Relaxed structures: Ge/Si0.46875Ge0.53125 on Si0.46875Ge0.53125(001)

Each layer is strained to the substrate's lattice, and an alloy is one quasirandom cell.

Bulk Ge, strained in its (001) plane (Ge4), relaxed in r2SCAN+rVV10:
{"group": "I4_1/amd", "origin": 2, "cell": {"a": 3.923, "c": 5.727}, "sites": [["Ge", "4a", 0, 0.25, 0.875]]}

A superlattice of the two layers (Ge76Si20), relaxed in r2SCAN:
96
Lattice="7.8461 0 0 0 7.8461 0 0 0 33.7894" pbc="T T T"
Ge 0.002 0.004 0.742
Ge 3.922 0.002 0.703
Ge 3.934 3.92 0.703
Ge 7.836 3.917 0.742
Ge 1.971 3.917 2.148
Ge 1.971 0.005 2.157
Ge 5.876 -0.001 2.157
Ge 5.876 3.923 2.166
Ge 1.966 1.963 3.588
Ge 5.88 1.959 3.589
Ge 1.966 5.883 3.579
Ge 5.881 5.886 3.588
Ge 0 1.961 5.013
Ge 3.923 1.961 5.021
Ge 0.002 5.884 5.011
Ge 3.921 5.884 5.018
Ge 0.001 -0.001 6.444
Ge 3.922 -0.001 6.448
Ge 0 3.923 6.444
Ge 3.923 3.923 6.448
Ge 1.961 0 7.876
Ge 5.885 -0.001 7.875
Ge 1.961 3.923 7.876
Ge 5.885 3.923 7.875
Ge 1.961 1.961 9.306
Ge 5.884 1.962 9.306
Ge 1.961 5.885 9.306
Ge 5.884 5.884 9.306
Ge 0 1.962 10.736
Ge 3.922 1.962 10.737
Ge 0 5.885 10.735
Ge 3.923 5.885 10.736
Ge 3.924 0 12.167
Ge 7.845 0 12.165
Ge 0.002 3.924 12.165
Ge 3.921 3.924 12.167
Ge 5.886 0 13.599
Ge 1.959 3.926 13.602
Ge 5.886 3.924 13.59
Ge 1.959 7.844 13.593
Ge 1.956 1.956 15.023
Ge 5.889 1.968 15.021
Ge 1.956 5.891 15.033
Ge 5.889 5.879 15.023
Ge 3.923 1.962 16.444
Ge -0.001 1.962 16.461
Ge 3.929 5.885 16.452
Ge 7.84 5.885 16.468
Ge 3.953 0.004 17.881
Ge 7.815 0.004 17.901
Ge 0.02 3.921 17.901
Ge 3.902 3.921 17.881
Si 5.876 0.024 19.301
Si 1.969 3.925 19.278
Ge 5.876 3.899 19.309
Ge 1.969 7.844 19.286
Si 5.858 1.932 20.675
Ge 1.988 1.993 20.674
Ge 1.989 5.852 20.686
Ge 5.858 5.917 20.686
Si 3.948 1.96 22.05
Ge 7.819 1.96 22.058
Ge 0 5.884 22.1
Si 3.924 5.884 22.088
Si 3.899 0.012 23.393
Si 3.956 3.91 23.392
Si 7.814 3.909 23.45
Si 0.025 0.013 23.45
Si 1.978 0.031 24.768
Ge 5.869 0.027 24.774
Ge 1.978 3.892 24.768
Si 5.869 3.895 24.773
Si 1.991 1.933 26.15
Si 5.855 1.99 26.151
Ge 1.992 5.916 26.152
Ge 5.854 5.853 26.152
Ge 0 1.962 27.499
Si 3.923 1.962 27.498
Si 3.927 5.885 27.548
Ge 7.841 5.885 27.554
Ge 3.959 0.013 28.897
Ge 3.894 3.911 28.897
Ge 7.809 0.016 28.961
Ge 0.028 3.909 28.961
Ge 1.98 0.006 30.316
Si 5.864 0.032 30.347
Si 1.981 3.915 30.325
Ge 5.865 3.891 30.339
Si 5.847 1.938 31.724
Ge 1.999 1.986 31.724
Ge 1.999 5.858 31.713
Ge 5.847 5.91 31.713
Si 3.948 1.96 33.11
Ge 7.819 1.96 33.091
Ge -0.001 5.884 33.109
Si 3.924 5.884 33.124
